Relaxed structures: Pm-3m ScRh3(100) on P6/mmm NdGa2(10-12)

5 cells of ScRh3(100) on 2 of NdGa2(10-12), with [02-1] along [1-210]; the film is strained by −2.4% and −2.7% in the plane and +2.9% along its normal. The learned potential PET-MAD placed the film on the substrate, for up to three pairs of terminations. DFT then relaxed up to 6 Å on each side of the interface, with the rest of the substrate held and the rest of the film rigid, and the same atoms of each slab alone.

The interface (28 Ga, 14 Nd, 45 Rh and 15 Sc atoms), relaxed in r2SCAN+rVV10:
102
Lattice="8.464 0 0 0 8.4945 0 0 0 38.4" pbc="T T F"
Nd 2.104 3.291 7.399
Nd 6.336 3.291 7.399
Ga 2.11 8.429 7.967
Ga 6.342 8.429 7.967
Ga 4.224 1.223 8.183
Ga 8.456 1.223 8.183
Nd 4.227 6.535 9.04
Nd 8.459 6.535 9.04
Ga 4.225 3.324 9.616
Ga 8.457 3.324 9.616
Ga 2.109 4.403 10.293
Ga 6.341 4.403 10.293
Nd 2.117 1.216 11.005
Nd 6.349 1.216 11.005
Ga 2.108 6.524 11.531
Ga 6.34 6.524 11.531
Ga 4.224 7.556 12.195
Ga 8.456 7.556 12.195
Nd 0 4.339 12.889
Nd 4.232 4.339 12.889
Ga 0 1.146 13.506
Ga 4.232 1.146 13.506
Ga 2.116 2.2 14.124
Ga 6.348 2.2 14.124
Nd 6.342 7.416 14.642
Nd 2.121 7.474 14.659
Ga 2.14 4.33 15.335
Ga 6.372 4.296 15.416
Ga 4.269 5.385 16.047
Ga 0.027 5.351 16.061
Nd 4.188 2.188 16.517
Nd 0.089 2.138 16.578
Ga 0.186 7.616 17.075
Ga 3.972 7.607 17.164
Ga 6.262 0.201 17.292
Nd 2.298 5.108 18.512
Nd 6.45 5.66 18.657
Ga 1.886 8.063 19.136
Ga 2.557 2.19 19.227
Ga 7.68 0.312 19.366
Ga 5.134 1.24 19.355
Ga 8.403 3.168 19.427
Rh 4.292 3.106 20.787
Rh 3.433 0.392 20.949
Rh 0.902 1.266 20.876
Rh 0.076 7.091 20.882
Rh 5.918 7.888 20.906
Rh 6.781 2.133 20.97
Rh 1.688 3.898 21.041
Rh 4.966 5.498 21.029
Rh 2.567 6.438 21.006
Rh 7.575 4.703 21.099
Rh 7.627 0.396 22.875
Sc 5.104 1.282 22.924
Rh 2.597 2.132 22.893
Sc 0.035 2.943 22.985
Rh 5.931 3.824 22.979
Rh 0.879 5.538 22.99
Sc 6.798 6.39 23.036
Rh 4.258 7.235 22.97
Sc 1.683 8.104 22.978
Sc 3.405 4.657 23.056
Rh 3.413 0.432 24.942
Rh 0.871 1.275 24.943
Rh 6.799 2.115 24.935
Rh 4.258 2.953 24.97
Rh 1.722 3.814 24.962
Rh 7.645 4.669 24.955
Rh 5.1 5.526 24.979
Rh 2.555 6.384 24.968
Rh 0.019 7.23 24.975
Rh 5.949 8.088 24.955
Sc 5.102 1.276 26.942
Sc 0.023 2.975 26.942
Sc 3.409 4.673 26.942
Sc 6.794 6.372 26.942
Sc 1.716 8.071 26.942
Rh 7.641 0.425 26.96
Rh 2.562 2.124 26.96
Rh 5.948 3.822 26.96
Rh 0.869 5.521 26.96
Rh 4.255 7.22 26.96
Rh 3.412 0.424 28.939
Rh 0.872 1.274 28.939
Rh 6.798 2.123 28.939
Rh 4.257 2.973 28.939
Rh 1.719 3.822 28.939
Rh 7.643 4.671 28.939
Rh 5.105 5.521 28.939
Rh 2.564 6.37 28.939
Rh 0.026 7.22 28.939
Rh 5.95 8.069 28.939
Rh 7.646 0.425 30.895
Sc 5.107 1.273 30.923
Rh 2.568 2.124 30.895
Sc 0.029 2.972 30.923
Rh 5.953 3.823 30.895
Sc 3.414 4.671 30.923
Rh 0.875 5.522 30.895
Sc 6.8 6.37 30.923
Rh 4.26 7.221 30.895
Sc 1.722 8.069 30.923

The strained slab of Pm-3m ScRh3(100) alone (45 Rh and 15 Sc atoms), relaxed in r2SCAN+rVV10:
60
Lattice="8.464 0 0 0 8.4945 0 0 0 23.04" pbc="T T F"
Rh 3.438 0.432 6.569
Rh 0.899 1.282 6.569
Rh 6.824 2.131 6.569
Rh 4.284 2.981 6.569
Rh 1.745 3.83 6.569
Rh 7.67 4.68 6.569
Rh 5.131 5.529 6.569
Rh 2.591 6.379 6.569
Rh 0.052 7.228 6.569
Rh 5.977 8.078 6.569
Rh 7.67 0.433 8.538
Sc 5.131 1.282 8.495
Rh 2.592 2.132 8.538
Sc 0.052 2.981 8.495
Rh 5.977 3.831 8.538
Sc 3.438 4.68 8.495
Rh 0.899 5.529 8.538
Sc 6.824 6.379 8.495
Rh 4.285 7.228 8.538
Sc 1.745 8.078 8.495
Rh 3.438 0.433 10.488
Rh 0.899 1.282 10.488
Rh 6.824 2.132 10.488
Rh 4.284 2.981 10.488
Rh 1.745 3.83 10.488
Rh 7.67 4.68 10.488
Rh 5.131 5.529 10.488
Rh 2.591 6.379 10.488
Rh 0.052 7.228 10.488
Rh 5.977 8.078 10.488
Rh 7.669 0.432 12.49
Sc 5.13 1.283 12.472
Rh 2.591 2.131 12.49
Sc 0.052 2.982 12.472
Rh 5.976 3.83 12.49
Sc 3.437 4.681 12.472
Rh 0.898 5.529 12.49
Sc 6.823 6.38 12.472
Rh 4.284 7.228 12.49
Sc 1.745 8.079 12.472
Rh 3.44 0.432 14.469
Rh 0.9 1.281 14.469
Rh 6.826 2.131 14.469
Rh 4.286 2.98 14.469
Rh 1.748 3.83 14.469
Rh 7.671 4.679 14.469
Rh 5.133 5.529 14.469
Rh 2.593 6.378 14.469
Rh 0.055 7.227 14.469
Rh 5.978 8.077 14.469
Rh 7.675 0.432 16.425
Rh 2.596 2.131 16.425
Rh 5.982 3.83 16.425
Rh 0.903 5.529 16.425
Rh 4.289 7.228 16.425
Sc 5.136 1.281 16.453
Sc 0.057 2.98 16.453
Sc 3.443 4.679 16.453
Sc 6.829 6.378 16.453
Sc 1.75 8.077 16.453

The interface (28 Ga, 14 Nd, 45 Rh and 15 Sc atoms), relaxed in r2SCAN+rVV10:
102
Lattice="8.464 0 0 0 8.4945 0 0 0 38.4" pbc="T T F"
Ga 2.111 8.278 7.404
Ga 6.343 8.278 7.404
Ga 4.227 0.938 7.949
Ga 8.459 0.938 7.949
Nd 4.231 6.347 8.136
Nd 8.463 6.347 8.136
Ga 4.229 3.207 8.966
Ga 8.461 3.207 8.966
Ga 2.112 4.297 9.6
Ga 6.345 4.297 9.6
Nd 2.119 1.252 10.221
Nd 6.351 1.252 10.221
Ga 2.113 6.59 10.505
Ga 6.345 6.59 10.505
Ga 4.228 7.535 11.369
Ga 8.46 7.535 11.369
Nd 0.004 4.41 12.035
Nd 4.236 4.41 12.035
Ga 0 1.146 12.704
Ga 4.232 1.146 12.704
Ga 2.116 2.2 13.321
Ga 6.348 2.2 13.321
Nd 2.116 7.501 13.939
Nd 6.348 7.501 13.939
Ga 6.343 4.307 14.546
Ga 2.114 4.299 14.557
Ga 0.001 5.348 15.138
Ga 4.224 5.357 15.143
Nd 4.239 2.189 15.823
Nd 8.46 2.188 15.82
Ga 0.022 7.472 16.302
Ga 4.213 7.476 16.316
Ga 2.112 0.132 16.945
Ga 6.366 0.064 16.876
Nd 2.088 5.395 17.809
Nd 6.326 5.363 17.757
Ga 6.348 2.03 18.404
Ga 4.223 3.451 18.724
Ga 2.147 1.904 18.779
Ga 8.424 3.428 18.789
Nd 4.336 8.15 19.278
Nd 8.44 8.051 19.33
Rh 6.385 3.584 20.397
Rh 1.904 3.882 20.355
Rh 8.159 5.431 20.352
Rh 4.328 5.19 20.564
Rh 0.287 1.862 20.778
Rh 2.04 6.371 20.818
Rh 2.38 0.352 20.949
Rh 6.277 1.079 20.885
Rh 3.984 2.423 20.933
Rh 6.184 6.973 20.878
Rh 0.483 5.162 22.828
Rh 3.77 6.848 22.797
Rh 5.417 3.366 22.91
Sc 2.973 4.336 22.893
Rh 7.11 0.009 23.027
Sc 4.544 0.792 22.958
Rh 2.041 1.86 22.97
Sc 7.913 2.682 22.986
Sc 6.339 5.822 23.014
Sc 1.128 7.735 23.003
Rh 2.899 0.044 24.918
Rh 0.371 0.932 24.928
Rh 6.271 1.728 24.939
Rh 3.756 2.594 24.924
Rh 1.231 3.485 24.926
Rh 4.594 5.122 24.919
Rh 2.09 6 24.907
Rh 8.009 6.812 24.948
Rh 5.44 7.65 24.916
Rh 7.159 4.276 24.963
Rh 7.146 0.042 26.928
Sc 4.607 0.892 26.91
Rh 2.067 1.74 26.928
Sc 7.992 2.591 26.91
Rh 5.453 3.439 26.928
Sc 2.914 4.29 26.91
Rh 0.374 5.138 26.928
Sc 6.299 5.989 26.91
Rh 3.76 6.837 26.928
Sc 1.221 7.688 26.91
Rh 2.917 0.041 28.906
Rh 0.376 0.89 28.906
Rh 6.302 1.74 28.906
Rh 3.762 2.589 28.906
Rh 1.224 3.439 28.906
Rh 7.148 4.288 28.906
Rh 4.609 5.138 28.906
Rh 2.069 5.987 28.906
Rh 7.995 6.837 28.906
Rh 5.455 7.686 28.906
Rh 7.151 0.042 30.863
Sc 4.612 0.89 30.89
Rh 2.072 1.74 30.863
Sc 7.998 2.589 30.89
Rh 5.458 3.439 30.863
Sc 2.919 4.288 30.89
Rh 0.38 5.138 30.863
Sc 6.305 5.987 30.89
Rh 3.765 6.837 30.863
Sc 1.226 7.686 30.89

The interface (28 Ga, 14 Nd, 45 Rh and 15 Sc atoms), relaxed in r2SCAN+rVV10:
102
Lattice="8.464 0 0 0 8.4945 0 0 0 38.4" pbc="T T F"
Nd 2.104 3.291 7.349
Nd 6.336 3.291 7.349
Ga 2.11 8.429 7.918
Ga 6.342 8.429 7.918
Ga 4.224 1.223 8.133
Ga 8.456 1.223 8.133
Nd 4.227 6.535 8.99
Nd 8.459 6.535 8.99
Ga 4.225 3.324 9.566
Ga 8.457 3.324 9.566
Ga 2.109 4.403 10.244
Ga 6.341 4.403 10.244
Nd 2.117 1.216 10.956
Nd 6.349 1.216 10.956
Ga 2.108 6.524 11.482
Ga 6.34 6.524 11.482
Ga 4.224 7.556 12.146
Ga 8.456 7.556 12.146
Nd 0 4.339 12.84
Nd 4.232 4.339 12.84
Ga 0 1.146 13.457
Ga 4.232 1.146 13.457
Ga 2.116 2.2 14.074
Ga 6.348 2.2 14.074
Nd 2.108 7.52 14.727
Nd 6.355 7.507 14.691
Ga 2.112 4.344 15.238
Ga 6.345 4.341 15.224
Ga 4.23 5.449 15.838
Ga 8.462 5.352 15.994
Nd 8.446 2.1 16.481
Nd 4.179 2.148 16.555
Ga 4.255 7.646 17.141
Ga 8.455 7.554 17.19
Nd 6.212 5.48 18.204
Nd 2.315 5.291 18.261
Ga 2.087 8.328 18.323
Ga 6.414 8.407 18.526
Ga 6.387 2.358 18.826
Ga 1.938 2.189 18.98
Ga 8.409 3.763 18.976
Ga 4.278 3.457 19.335
Rh 6.932 7.054 20.837
Sc 4.404 7.757 20.771
Rh 2.034 0.268 20.883
Sc 8.008 1.005 20.977
Rh 3.676 5.259 21.043
Rh 5.403 1.798 21.089
Sc 1.006 6.274 21.111
Rh 0.416 3.597 21.268
Sc 6.257 4.379 21.267
Sc 2.892 2.725 21.494
Rh 6.249 0.158 23.039
Rh 5.37 6.206 23.034
Rh 2.835 7.004 23.017
Rh 3.728 0.935 23.123
Rh 1.153 1.836 23.148
Rh 7.113 2.658 23.076
Rh 7.913 5.312 23.079
Rh 0.305 7.843 23.059
Rh 4.6 3.587 23.176
Rh 2.03 4.529 23.153
Rh 2.01 0.175 25.116
Sc 7.926 1.021 25.111
Rh 5.407 1.858 25.107
Sc 2.861 2.729 25.091
Rh 0.316 3.577 25.11
Sc 6.259 4.435 25.084
Rh 3.715 5.292 25.109
Sc 1.154 6.138 25.101
Rh 7.082 6.977 25.091
Sc 4.552 7.811 25.106
Rh 6.245 0.18 27.095
Rh 3.706 1.03 27.096
Rh 1.166 1.879 27.095
Rh 7.091 2.729 27.096
Rh 4.552 3.578 27.095
Rh 2.013 4.428 27.096
Rh 7.938 5.276 27.095
Rh 5.398 6.127 27.096
Rh 2.859 6.975 27.095
Rh 0.32 7.826 27.096
Rh 2.012 0.182 29.084
Sc 7.939 1.033 29.061
Rh 5.398 1.881 29.084
Sc 2.86 2.732 29.061
Rh 0.319 3.579 29.084
Sc 6.246 4.431 29.061
Rh 3.705 5.278 29.084
Sc 1.167 6.13 29.061
Rh 7.091 6.977 29.084
Sc 4.553 7.829 29.061
Rh 6.248 0.175 30.986
Rh 3.706 1.029 30.988
Rh 1.169 1.874 30.986
Rh 7.092 2.728 30.988
Rh 4.555 3.573 30.986
Rh 2.014 4.427 30.988
Rh 7.941 5.272 30.986
Rh 5.399 6.125 30.988
Rh 2.862 6.971 30.986
Rh 0.321 7.824 30.988

The strained slab of Pm-3m ScRh3(100) alone (45 Rh and 15 Sc atoms), relaxed in r2SCAN+rVV10:
60
Lattice="8.464 0 0 0 8.4945 0 0 0 23.04" pbc="T T F"
Sc 7.924 1.028 6.508
Sc 2.845 2.727 6.508
Sc 6.231 4.426 6.508
Sc 1.153 6.125 6.508
Sc 4.538 7.824 6.508
Rh 1.999 0.179 6.662
Rh 5.385 1.878 6.662
Rh 0.306 3.577 6.662
Rh 3.692 5.276 6.662
Rh 7.078 6.975 6.662
Rh 6.231 0.179 8.575
Rh 3.692 1.028 8.575
Rh 1.153 1.877 8.575
Rh 7.078 2.727 8.575
Rh 4.538 3.576 8.575
Rh 1.999 4.426 8.575
Rh 7.924 5.275 8.575
Rh 5.385 6.125 8.575
Rh 2.846 6.974 8.575
Rh 0.306 7.824 8.575
Rh 1.999 0.178 10.591
Sc 7.924 1.028 10.553
Rh 5.385 1.877 10.591
Sc 2.845 2.727 10.553
Rh 0.306 3.576 10.591
Sc 6.231 4.426 10.553
Rh 3.692 5.275 10.591
Sc 1.153 6.125 10.553
Rh 7.078 6.974 10.591
Sc 4.538 7.824 10.553
Rh 6.231 0.178 12.561
Rh 3.692 1.029 12.562
Rh 1.153 1.877 12.561
Rh 7.077 2.728 12.562
Rh 4.538 3.576 12.561
Rh 1.999 4.427 12.562
Rh 7.924 5.275 12.561
Rh 5.385 6.126 12.562
Rh 2.845 6.974 12.561
Rh 0.306 7.825 12.562
Rh 1.998 0.18 14.549
Sc 7.925 1.032 14.526
Rh 5.384 1.879 14.549
Sc 2.846 2.731 14.526
Rh 0.305 3.578 14.549
Sc 6.232 4.429 14.526
Rh 3.691 5.277 14.549
Sc 1.154 6.128 14.526
Rh 7.077 6.976 14.549
Sc 4.539 7.827 14.526
Rh 6.234 0.174 16.452
Rh 3.693 1.028 16.453
Rh 1.156 1.873 16.452
Rh 7.078 2.726 16.453
Rh 4.541 3.572 16.452
Rh 2 4.425 16.453
Rh 7.927 5.271 16.452
Rh 5.385 6.124 16.453
Rh 2.848 6.97 16.452
Rh 0.307 7.823 16.453
